Relaxed structures: Mg(OH)2 on GaGeTe

In the stack, the two sheets are strained by up to about 3% to share a cell.

The stack (Ga8Ge8H14Mg7O14Te8), relaxed in r2SCAN+rVV10:
59
Lattice="8.1756 0 0 -4.0878 7.0803 0 0 0 28.8107" pbc="T T F"
Te -0.001 2.36 7.013
Te 4.087 2.36 7.013
Te -2.045 5.9 7.013
Te 2.043 5.9 7.013
Ga 2.043 1.18 8.259
Ga 6.131 1.18 8.259
Ga -0.001 4.72 8.259
Ga 4.087 4.72 8.259
Ge 2.043 1.18 10.687
Ge 6.13 1.18 10.687
Ge -0.001 4.72 10.686
Ge 4.087 4.72 10.687
Ge 4.087 0 11.475
Ge 8.174 0 11.475
Ge -2.045 3.54 11.475
Ge 2.043 3.541 11.475
Ga 0 0 13.907
Ga -2.044 3.541 13.906
Ga 2.04 3.542 13.906
Ga 0 7.079 13.905
Te 4.085 2.36 15.143
Te 0 2.359 15.16
Te -2.043 5.9 15.158
Te 2.042 5.903 15.16
H 6.733 0.506 17.814
H 1.476 1.519 17.815
H 4.396 2.53 17.83
H -0.858 3.54 17.817
H 2.061 4.555 17.818
H -3.193 5.565 17.82
H -0.275 6.576 17.813
O 6.736 0.508 18.774
O 1.482 1.516 18.775
O 4.402 2.53 18.789
O -0.859 3.544 18.777
O 2.062 4.548 18.778
O -3.198 5.563 18.78
O -0.271 6.576 18.773
Mg 0.313 0.17 19.819
Mg 3.236 1.182 19.819
Mg 6.152 2.193 19.82
Mg 0.897 3.204 19.819
Mg 3.817 4.215 19.82
Mg -1.44 5.227 19.819
Mg 1.482 6.238 19.819
O 4.984 0.843 20.86
O -0.273 1.856 20.859
O 2.646 2.867 20.861
O 5.568 3.88 20.861
O 0.311 4.891 20.859
O 3.231 5.902 20.86
O -2.024 6.914 20.859
H 4.981 0.844 21.819
H -0.275 1.856 21.818
H 2.644 2.867 21.82
H 5.565 3.879 21.82
H 0.309 4.89 21.818
H 3.228 5.902 21.819
H -2.027 6.913 21.818
